Relaxed structures: P63/mmc LiO(0001) on I-42m Cu2CdSiTe4(103)

8 cells of LiO(0001) on 1 of Cu2CdSiTe4(103), with [2-1-10] along [010]; the film is strained by +1.6% and −1.3% in the plane and +0.1% along its normal. The learned potential PET-MAD placed the film on the substrate, for up to three pairs of terminations. DFT then relaxed up to 6 Å on each side of the interface, with the rest of the substrate held and the rest of the film rigid, and the same atoms of each slab alone.

The interface (7 Cd, 14 Cu, 80 Li, 80 O, 7 Si and 28 Te atoms), relaxed in r2SCAN+rVV10:
216
Lattice="6.1193 0 0 -3.0596 10.9083 0 0 0 56" pbc="T T F"
Te 1.325 1.288 6.886
Te -1.546 8.078 7.683
Si -2.596 10.256 8.006
Te 4.889 4.119 8.513
Cu 3.477 6.166 8.898
Cd 3.125 1.987 8.977
Te 1.569 10.469 9.518
Cu -0.15 8.532 9.797
Te 1.353 6.479 10.162
Si 0.002 4.386 10.684
Te 1.43 2.363 11.251
Cu -0.011 0.261 11.506
Te -1.43 9.24 11.912
Cd 3.06 6.979 12.344
Te 4.714 4.727 12.789
Cu 3.06 2.813 13.17
Te 4.465 0.688 13.417
Si 0 9.554 13.997
Te 1.405 7.512 14.577
Cu 0 5.387 14.824
Te 1.655 3.472 15.205
Cd 0 1.22 15.65
Te -1.405 9.876 16.095
Cu 3.06 7.962 16.477
Te 4.465 5.837 16.724
Si 3.06 3.795 17.303
Te 4.465 1.753 17.883
Cu 0 10.536 18.13
Te 1.655 8.621 18.512
Cd 0 6.369 18.956
Te 1.655 4.117 19.401
Cu 0 2.202 19.783
Te 1.405 0.077 20.03
Si 3.06 8.944 20.61
Te -1.655 6.902 21.189
Cu 3.06 4.777 21.436
Te 4.714 2.862 21.818
Cd 3.06 0.61 22.263
Te 1.655 9.266 22.708
Cu 0 7.351 23.089
Te 1.405 5.227 23.336
Si 0 3.185 23.916
Te 1.439 1.168 24.492
Cu 3.072 9.949 24.745
Te -1.398 8.011 25.147
Cd 2.999 5.685 25.622
Te 4.732 3.495 26.043
Cu 2.899 1.643 26.553
Te 1.378 10.469 26.591
Si 0.017 8.406 27.306
Cu 0.594 4.092 27.473
Cu 3.726 7.622 27.64
Te 1.477 6.409 28.012
Cd 0.535 0.126 28.216
Te 1.911 2.426 28.76
Te -1.168 8.896 29.486
Li 0.591 1.534 31.149
Li 3.597 1.528 31.084
Li 0.573 6.918 31.127
Li 3.62 6.884 31.123
O 5.156 0.604 31.696
O 2.096 0.575 31.795
O -0.96 6.04 31.794
O 2.095 6.037 31.786
O 3.622 3.18 31.949
O 0.556 8.635 31.926
O 3.617 8.625 31.894
O 0.583 3.188 31.965
Li -2.506 10.428 32.446
Li 0.592 10.427 32.427
Li 3.631 4.948 32.457
Li 0.575 4.957 32.452
Li 2.107 2.415 32.718
Li 5.159 2.431 32.683
Li -0.956 7.849 32.717
Li 2.096 7.866 32.691
O 5.17 0.558 33.226
O 2.109 0.539 33.317
O -0.953 5.999 33.316
O 2.111 6.008 33.308
O 3.642 8.709 33.42
O 0.574 3.24 33.482
O 3.637 3.24 33.468
O 0.579 8.695 33.451
Li 0.583 1.423 34.491
Li 3.639 1.42 34.487
Li -0.949 4.174 34.508
Li 2.107 4.175 34.511
Li 0.581 6.86 34.498
Li 3.638 6.855 34.498
Li -0.94 9.646 34.49
Li 2.104 9.621 34.508
O 2.111 2.318 35.637
O 5.17 2.317 35.635
O 0.581 5.053 35.633
O 3.64 5.052 35.632
O -0.949 7.772 35.633
O 2.111 7.773 35.633
O -2.48 10.505 35.629
O 0.583 10.507 35.63
Li 2.11 0.516 36.392
Li 5.17 0.516 36.392
Li 0.581 3.244 36.392
Li 3.64 3.244 36.392
Li -0.949 5.971 36.392
Li 2.111 5.971 36.392
Li 0.581 8.698 36.392
Li 3.64 8.698 36.392
O 2.111 2.325 37.161
O 5.17 2.325 37.161
O 0.581 5.052 37.161
O 3.641 5.052 37.161
O -0.949 7.779 37.161
O 2.111 7.779 37.161
O -2.479 10.506 37.161
O 0.581 10.506 37.161
Li 0.579 1.428 38.283
Li 3.639 1.428 38.283
Li -0.951 4.155 38.283
Li 2.109 4.155 38.283
Li 0.579 6.882 38.283
Li 3.639 6.882 38.283
Li -0.951 9.609 38.283
Li 2.109 9.609 38.283
O 2.11 0.533 39.408
O 5.17 0.533 39.408
O 0.581 3.26 39.408
O 3.64 3.26 39.408
O -0.949 5.987 39.408
O 2.11 5.987 39.408
O 0.581 8.714 39.408
O 3.64 8.714 39.408
Li 2.11 2.338 40.177
Li 5.17 2.338 40.177
Li 0.58 5.065 40.177
Li 3.64 5.065 40.177
Li -0.95 7.792 40.177
Li 2.11 7.792 40.177
Li -2.48 10.519 40.177
Li 0.58 10.519 40.177
O 2.11 0.529 40.948
O 5.169 0.529 40.948
O 0.58 3.256 40.948
O 3.639 3.256 40.948
O -0.95 5.983 40.948
O 2.11 5.983 40.948
O 0.58 8.71 40.948
O 3.639 8.71 40.948
Li 0.582 1.426 42.072
Li 3.642 1.426 42.072
Li -0.948 4.153 42.072
Li 2.112 4.153 42.072
Li 0.582 6.88 42.072
Li 3.641 6.88 42.072
Li -0.948 9.607 42.072
Li 2.112 9.607 42.072
O 2.11 2.321 43.193
O 5.169 2.321 43.193
O 0.58 5.048 43.193
O 3.64 5.048 43.193
O -0.95 7.775 43.193
O 2.11 7.775 43.193
O -2.48 10.502 43.193
O 0.58 10.502 43.193
Li 2.11 0.516 43.963
Li 5.17 0.516 43.963
Li 0.581 3.244 43.963
Li 3.64 3.244 43.963
Li -0.949 5.971 43.963
Li 2.111 5.971 43.963
Li 0.581 8.698 43.963
Li 3.64 8.698 43.963
O 2.111 2.325 44.733
O 5.17 2.325 44.733
O 0.581 5.052 44.733
O 3.641 5.052 44.733
O -0.949 7.779 44.733
O 2.111 7.779 44.733
O -2.479 10.506 44.733
O 0.581 10.506 44.733
Li 0.576 1.45 45.84
Li 3.636 1.45 45.84
Li -0.952 4.147 45.85
Li 2.108 4.147 45.85
Li 0.576 6.904 45.84
Li 3.636 6.904 45.84
Li -0.952 9.601 45.85
Li 2.108 9.601 45.85
O 2.11 0.514 46.871
O 5.169 0.514 46.871
O -0.95 5.968 46.871
O 2.11 5.968 46.871
O 0.581 3.292 47.028
O 3.641 3.292 47.028
O 0.581 8.746 47.028
O 3.641 8.746 47.028
Li 0.582 5.164 47.63
Li 3.641 5.164 47.63
Li -2.478 10.618 47.63
Li 0.582 10.618 47.63
Li 2.106 2.234 47.891
Li 5.166 2.234 47.891
Li -0.954 7.688 47.891
Li 2.106 7.688 47.891
O 2.112 0.46 48.398
O 5.172 0.46 48.398
O -0.947 5.914 48.398
O 2.112 5.914 48.398
O 0.583 3.325 48.554
O 3.643 3.325 48.554
O 0.583 8.779 48.554
O 3.643 8.779 48.554
Li -0.947 4.227 49.126
Li 2.113 4.227 49.126
Li -0.947 9.681 49.126
Li 2.113 9.681 49.126

The strained slab of P63/mmc LiO(0001) alone (80 Li and 80 O atoms), relaxed in r2SCAN+rVV10:
160
Lattice="6.1193 0 0 -3.0596 10.9083 0 0 0 32" pbc="T T F"
Li 0.592 1.502 7.023
Li 3.651 1.501 7.023
Li 0.592 6.956 7.023
Li 3.651 6.956 7.024
O 2.121 0.589 7.584
O 5.181 0.59 7.582
O -0.938 6.044 7.583
O 2.121 6.044 7.583
O 0.591 3.189 7.76
O 3.651 3.189 7.76
O 0.591 8.643 7.76
O 3.651 8.643 7.76
Li 0.591 4.962 8.267
Li 3.651 4.962 8.267
Li -2.469 10.416 8.267
Li 0.592 10.416 8.268
Li 2.121 2.454 8.542
Li 5.181 2.455 8.541
Li -0.939 7.909 8.542
Li 2.121 7.909 8.542
O 2.12 0.582 9.109
O 5.18 0.582 9.107
O -0.94 6.036 9.108
O 2.12 6.036 9.108
O 0.591 3.267 9.283
O 3.65 3.267 9.283
O 0.591 8.722 9.283
O 3.65 8.722 9.283
Li 0.589 1.434 10.318
Li 3.649 1.434 10.318
Li -0.94 4.196 10.332
Li 2.119 4.197 10.332
Li 0.589 6.888 10.318
Li 3.649 6.888 10.318
Li 2.119 9.649 10.333
Li -0.94 9.652 10.331
O 2.119 2.333 11.448
O 5.179 2.333 11.448
O 0.589 5.067 11.445
O 3.649 5.067 11.445
O -0.941 7.787 11.448
O 2.119 7.787 11.448
O -2.47 10.521 11.445
O 0.589 10.521 11.445
Li 2.119 0.53 12.206
Li 5.178 0.53 12.206
Li 0.589 3.258 12.206
Li 3.649 3.258 12.206
Li -0.941 5.984 12.206
Li 2.119 5.984 12.206
Li 0.589 8.712 12.206
Li 3.649 8.712 12.206
O 2.119 2.339 12.975
O 5.179 2.339 12.975
O 0.589 5.066 12.975
O 3.649 5.066 12.975
O -0.941 7.793 12.975
O 2.119 7.793 12.975
O -2.47 10.52 12.975
O 0.589 10.52 12.975
Li 0.587 1.442 14.097
Li 3.647 1.442 14.097
Li -0.943 4.169 14.097
Li 2.117 4.169 14.097
Li 0.587 6.896 14.097
Li 3.647 6.896 14.097
Li -0.943 9.623 14.097
Li 2.117 9.623 14.097
O 2.119 0.547 15.222
O 5.178 0.547 15.222
O 0.589 3.274 15.222
O 3.648 3.274 15.222
O -0.941 6.001 15.222
O 2.119 6.001 15.222
O 0.589 8.728 15.222
O 3.648 8.728 15.222
Li 2.118 2.352 15.991
Li 5.178 2.352 15.991
Li 0.588 5.079 15.991
Li 3.648 5.079 15.991
Li -0.941 7.806 15.991
Li 2.118 7.806 15.991
Li -2.471 10.533 15.991
Li 0.588 10.533 15.991
O 2.118 0.543 16.762
O 5.178 0.543 16.762
O 0.588 3.27 16.762
O 3.648 3.27 16.762
O -0.942 5.997 16.762
O 2.118 5.997 16.762
O 0.588 8.724 16.762
O 3.648 8.724 16.762
Li 0.59 1.44 17.886
Li 3.65 1.44 17.886
Li -0.94 4.167 17.886
Li 2.12 4.167 17.886
Li 0.59 6.894 17.886
Li 3.65 6.894 17.886
Li -0.94 9.621 17.886
Li 2.12 9.621 17.886
O 2.118 2.335 19.007
O 5.178 2.335 19.007
O 0.588 5.062 19.007
O 3.648 5.062 19.007
O -0.941 7.789 19.007
O 2.118 7.789 19.007
O -2.471 10.516 19.007
O 0.588 10.516 19.007
Li 2.119 0.53 19.777
Li 5.178 0.53 19.777
Li 0.589 3.258 19.777
Li 3.649 3.258 19.777
Li -0.941 5.984 19.777
Li 2.119 5.984 19.777
Li 0.589 8.712 19.777
Li 3.649 8.712 19.777
O 2.119 2.339 20.547
O 5.179 2.339 20.547
O 0.589 5.066 20.547
O 3.649 5.066 20.547
O -0.941 7.793 20.547
O 2.119 7.793 20.547
O -2.47 10.52 20.547
O 0.589 10.52 20.547
Li 0.585 1.464 21.654
Li 3.644 1.464 21.654
Li -0.944 4.161 21.664
Li 2.116 4.161 21.664
Li 0.585 6.918 21.654
Li 3.644 6.918 21.654
Li -0.944 9.615 21.664
Li 2.116 9.615 21.664
O 2.118 0.528 22.685
O 5.178 0.528 22.685
O -0.942 5.982 22.685
O 2.118 5.982 22.685
O 0.59 3.306 22.842
O 3.649 3.306 22.842
O 0.59 8.76 22.842
O 3.649 8.76 22.842
Li 0.59 5.178 23.444
Li 3.65 5.178 23.444
Li -2.47 10.632 23.444
Li 0.59 10.632 23.444
Li 2.114 2.248 23.705
Li 5.174 2.248 23.705
Li -0.945 7.702 23.705
Li 2.114 7.702 23.705
O 2.121 0.474 24.212
O 5.18 0.474 24.212
O -0.939 5.928 24.212
O 2.121 5.928 24.212
O 0.591 3.339 24.368
O 3.651 3.339 24.368
O 0.591 8.793 24.368
O 3.651 8.793 24.368
Li -0.938 4.241 24.94
Li 2.121 4.241 24.94
Li -0.938 9.695 24.94
Li 2.121 9.695 24.94

The interface (7 Cd, 14 Cu, 80 Li, 80 O, 7 Si and 28 Te atoms), relaxed in r2SCAN+rVV10:
216
Lattice="6.1193 0 0 -3.0596 10.9083 0 0 0 56" pbc="T T F"
Te 1.864 9.745 6.859
Te 2.077 5.225 7.269
Cu 3.164 0.31 7.653
Cd 0.611 7.434 7.988
Te 1.204 1.507 8.434
Cu 0.483 4.099 8.732
Si 3.13 10.191 8.988
Cu 2.776 5.985 9.604
Te -1.685 8.062 9.55
Te 4.625 4.168 10.24
Cd 3.063 1.815 10.585
Te 1.655 10.467 11.067
Cu -0.02 8.546 11.432
Te 1.409 6.438 11.732
Si 0 4.405 12.282
Te 1.405 2.363 12.862
Cu 0 0.238 13.109
Te -1.405 9.231 13.491
Cd 3.06 6.979 13.935
Te 4.714 4.727 14.38
Cu 3.06 2.813 14.762
Te 4.465 0.688 15.009
Si 0 9.554 15.588
Te 1.405 7.512 16.168
Cu 0 5.387 16.415
Te 1.655 3.472 16.797
Cd 0 1.22 17.242
Te -1.405 9.876 17.686
Cu 3.06 7.962 18.068
Te 4.465 5.837 18.315
Si 3.06 3.795 18.895
Te 4.465 1.753 19.475
Cu 0 10.536 19.721
Te 1.655 8.621 20.103
Cd 0 6.369 20.548
Te 1.655 4.117 20.993
Cu 0 2.202 21.375
Te 1.405 0.077 21.622
Si 3.06 8.944 22.201
Te -1.655 6.902 22.781
Cu 3.06 4.777 23.028
Te 4.714 2.862 23.41
Cd 3.042 0.634 23.86
Te 1.628 9.286 24.294
Cu 0.01 7.338 24.648
Te 1.413 5.233 24.913
Si -0.008 3.208 25.528
Te 1.373 1.132 26.081
Cu 3.026 9.935 26.336
Te -1.392 8.084 26.674
Cd 3.253 5.705 27.031
Cu 3.458 1.418 27.398
Te 4.837 3.487 27.685
Te 1.578 10.375 28.429
Si 0.15 8.318 28.687
Te 1.318 6.198 29.019
Li -0.246 5.068 31.109
Li -0.246 10.536 31.076
Li 2.77 10.531 31.078
Li 2.776 5.112 31.157
O 4.321 4.185 31.798
O -1.796 9.641 31.784
O 1.259 9.628 31.84
O 1.265 4.179 31.881
O -0.276 1.3 31.969
O 2.798 1.301 31.961
O -0.261 6.756 31.994
O 2.788 6.769 32.04
Li -0.274 3.086 32.447
Li 2.798 3.086 32.441
Li -0.276 8.547 32.438
Li 2.797 8.557 32.447
Li 1.261 0.518 32.695
Li 4.321 0.509 32.716
Li 4.326 5.968 32.735
Li 1.26 5.964 32.757
O 4.321 4.112 33.32
O -1.798 9.573 33.305
O 1.261 4.102 33.397
O 1.259 9.561 33.358
O -0.269 1.345 33.477
O 2.791 1.345 33.471
O -0.273 6.804 33.502
O 2.8 6.798 33.544
Li 1.262 2.307 34.523
Li 4.32 2.295 34.529
Li -0.266 4.965 34.528
Li 2.789 4.968 34.53
Li -1.8 7.752 34.541
Li 1.265 7.763 34.538
Li -0.27 10.428 34.511
Li 2.791 10.431 34.515
O 1.262 0.437 35.677
O 4.321 0.438 35.678
O -0.27 3.17 35.673
O 2.792 3.17 35.673
O 1.26 5.891 35.682
O 4.322 5.89 35.681
O -0.269 8.624 35.673
O 2.792 8.626 35.674
Li -0.268 1.364 36.433
Li 2.791 1.364 36.433
Li 1.261 4.091 36.433
Li 4.321 4.091 36.433
Li -0.268 6.818 36.433
Li 2.791 6.818 36.433
Li -1.798 9.545 36.433
Li 1.261 9.545 36.433
O 1.262 0.445 37.202
O 4.321 0.445 37.202
O -0.268 3.172 37.202
O 2.792 3.172 37.202
O 1.262 5.899 37.202
O 4.321 5.899 37.202
O -0.268 8.626 37.202
O 2.792 8.626 37.202
Li 1.26 2.275 38.324
Li 4.319 2.275 38.324
Li -0.27 5.002 38.324
Li 2.79 5.002 38.324
Li -1.8 7.729 38.324
Li 1.26 7.729 38.324
Li -0.27 10.456 38.324
Li 2.79 10.456 38.324
O -0.268 1.38 39.449
O 2.791 1.38 39.449
O 1.261 4.107 39.449
O 4.321 4.107 39.449
O -0.268 6.834 39.449
O 2.791 6.834 39.449
O -1.798 9.562 39.449
O 1.261 9.562 39.449
Li 1.261 0.458 40.218
Li 4.321 0.458 40.218
Li -0.269 3.185 40.218
Li 2.791 3.185 40.218
Li 1.261 5.912 40.218
Li 4.32 5.912 40.218
Li -0.269 8.639 40.218
Li 2.791 8.639 40.218
O -0.269 1.376 40.989
O 2.79 1.376 40.989
O 1.261 4.103 40.989
O 4.32 4.103 40.989
O -0.269 6.83 40.989
O 2.79 6.83 40.989
O -1.799 9.557 40.989
O 1.261 9.557 40.989
Li 1.263 2.273 42.113
Li 4.322 2.273 42.113
Li -0.267 5 42.113
Li 2.792 5 42.113
Li -1.797 7.727 42.113
Li 1.263 7.727 42.113
Li -0.267 10.454 42.113
Li 2.792 10.454 42.113
O 1.261 0.441 43.234
O 4.321 0.441 43.234
O -0.269 3.168 43.234
O 2.791 3.168 43.234
O 1.261 5.895 43.234
O 4.321 5.895 43.234
O -0.269 8.622 43.234
O 2.791 8.622 43.234
Li -0.268 1.364 44.004
Li 2.791 1.364 44.004
Li 1.261 4.091 44.004
Li 4.321 4.091 44.004
Li -0.268 6.818 44.004
Li 2.791 6.818 44.004
Li -1.798 9.545 44.004
Li 1.261 9.545 44.004
O 1.262 0.445 44.774
O 4.321 0.445 44.774
O -0.268 3.172 44.774
O 2.792 3.172 44.774
O 1.262 5.899 44.774
O 4.321 5.899 44.774
O -0.268 8.626 44.774
O 2.792 8.626 44.774
Li 1.259 2.267 45.891
Li 4.319 2.267 45.891
Li -0.273 5.024 45.881
Li 2.787 5.024 45.881
Li -1.801 7.721 45.891
Li 1.259 7.721 45.891
Li -0.273 10.478 45.881
Li 2.787 10.478 45.881
O 1.261 4.088 46.912
O 4.32 4.088 46.912
O -1.799 9.543 46.912
O 1.261 9.543 46.912
O -0.268 1.412 47.069
O 2.792 1.412 47.069
O -0.268 6.866 47.069
O 2.792 6.866 47.069
Li -0.267 3.284 47.671
Li 2.792 3.284 47.671
Li -0.267 8.738 47.671
Li 2.792 8.738 47.671
Li 1.257 0.354 47.932
Li 4.317 0.354 47.932
Li 1.257 5.808 47.932
Li 4.317 5.808 47.932
O 1.263 4.034 48.439
O 4.323 4.034 48.439
O -1.796 9.489 48.439
O 1.263 9.489 48.439
O -0.266 1.445 48.595
O 2.794 1.445 48.595
O -0.266 6.899 48.595
O 2.794 6.899 48.595
Li 1.264 2.347 49.167
Li 4.324 2.347 49.167
Li -1.796 7.801 49.167
Li 1.264 7.801 49.167
